Relaxed crystal structures

Rb2BiO3 (Cm), relaxed in r2SCAN:
{"group": "Cm", "cell": {"a": 7.136, "b": 11.128, "c": 6.539, "beta": 93.34}, "sites": [["Rb", "4b", 0.155, 0.3377, 0.25], ["Rb", "4b", 0.8871, 0.3338, 0.7385], ["Bi", "2a", 0.1089, 0, 0.3075], ["Bi", "2a", 0.9322, 0, 0.8153], ["O", "2a", 0.3838, 0, 0.3845], ["O", "2a", 0.6592, 0, 0.8959], ["O", "4b", 0.0537, 0.1227, 0.0526], ["O", "4b", 1.0115, 0.135, 0.4926]]}

Rb2Ba2Bi4O11 (Pmm2), relaxed in r2SCAN:
{"group": "Pmm2", "cell": {"a": 6.151, "b": 8.433, "c": 6.172}, "sites": [["Rb", "1a", 0, 0, 0], ["Rb", "1c", 0.5, 0, 0.497], ["Ba", "1b", 0, 0.5, 0.9958], ["Ba", "1d", 0.5, 0.5, 0.4883], ["Bi", "2g", 0, 0.2496, 0.493], ["Bi", "2h", 0.5, 0.249, 0.9921], ["O", "1a", 0, 0, 0.5341], ["O", "1b", 0, 0.5, 0.4472], ["O", "1d", 0.5, 0.5, 0.0202], ["O", "4i", 0.2411, 0.2812, 0.7336], ["O", "4i", 0.2434, 0.2478, 0.2513]]}

BiO2 (P2/c), relaxed in r2SCAN:
{"group": "P2/c", "cell": {"a": 5.412, "b": 5.772, "c": 5.632, "beta": 97.1}, "sites": [["Bi", "2e", 0, 0.7987, 0.25], ["Bi", "2f", 0.5, 0.3252, 0.25], ["O", "4g", 0.2803, 0.4204, 0.525], ["O", "4g", 0.2383, 0.0875, 0.1027]]}

Ba4Bi4O11 (P-1), relaxed in r2SCAN:
{"group": "P-1", "cell": {"a": 7.645, "b": 6.289, "c": 7.514, "alpha": 89.88, "beta": 112.02, "gamma": 90.46}, "sites": [["Ba", "1d", 0.5, 0, 0], ["Ba", "1b", 0, 0, 0.5], ["Ba", "2i", 0.2321, 0.4834, 0.2681], ["Bi", "1a", 0, 0, 0], ["Bi", "1f", 0.5, 0, 0.5], ["Bi", "2i", 0.2542, 0.4968, 0.7564], ["O", "1g", 0, 0.5, 0.5], ["O", "2i", 0.2661, 0.0399, 0.2145], ["O", "2i", 0.0683, 0.2626, 0.8562], ["O", "2i", 0.1189, 0.7853, 0.8562], ["O", "2i", 0.349, 0.2244, 0.6395], ["O", "2i", 0.3673, 0.7141, 0.6001]]}

Bi6O11 (C2), no spin, relaxed in r2SCAN:
{"group": "C2", "cell": {"a": 16.958, "b": 5.575, "c": 5.659, "beta": 83.49}, "sites": [["Bi", "4c", 0.2466, 0.25, 0.7596], ["Bi", "4c", 0.0804, 0.231, 0.2407], ["Bi", "4c", 0.0886, 0.7423, 0.6722], ["O", "4c", 0.2006, -0.0054, 0.5195], ["O", "4c", 0.2018, 0.9858, 1.0076], ["O", "4c", 0.1385, 0.408, 0.828], ["O", "4c", 0.1386, 0.6232, 0.3255], ["O", "2a", 0, 0.1337, 0], ["O", "2b", 0, -0.016, 0.5], ["O", "2b", 0, 0.4814, 0.5]]}

Rb2BiO3 (C2), relaxed in r2SCAN:
{"group": "C2", "cell": {"a": 6.462, "b": 10.819, "c": 6.836, "beta": 108.31}, "sites": [["Rb", "2a", 0, -0.0111, 0], ["Rb", "2b", 0, 0.5, 0.5], ["Rb", "2b", 0, 0.1513, 0.5], ["Rb", "2b", 0, 0.8394, 0.5], ["Bi", "2a", 0, 0.3252, 0], ["Bi", "2a", 0, 0.6526, 0], ["O", "4c", 0.1713, 0.4892, 0.1813], ["O", "4c", 0.808, 0.3123, 0.1976], ["O", "4c", 0.2409, 0.1978, 0.1885]]}

Ba2BiO4 (C2/m), no spin, relaxed in r2SCAN:
{"group": "C2/m", "cell": {"a": 13.415, "b": 6.126, "c": 6.283, "beta": 90.28}, "sites": [["Ba", "4i", 0.352, 0, 0.018], ["Ba", "4i", 0.353, 0.5, 0.4875], ["Bi", "2a", 0, 0, 0], ["Bi", "2d", 0, 0.5, 0.5], ["O", "8j", 0.0168, 0.2438, 0.2372], ["O", "4i", 0.159, 0, 0.9516], ["O", "4i", 0.1707, 0.5, 0.5635]]}

Rb3Bi3O8 (P-3m1), relaxed in r2SCAN:
{"group": "P-3m1", "cell": {"a": 6.288, "c": 8.071}, "sites": [["Rb", "1a", 0, 0, 0], ["Rb", "2d", "1/3", "2/3", 0.3466], ["Bi", "1b", 0, 0, 0.5], ["Bi", "2d", "1/3", "2/3", 0.7821], ["O", "2d", "1/3", "2/3", 0.0249], ["O", "6i", 0.1653, 0.8347, 0.6747]]}
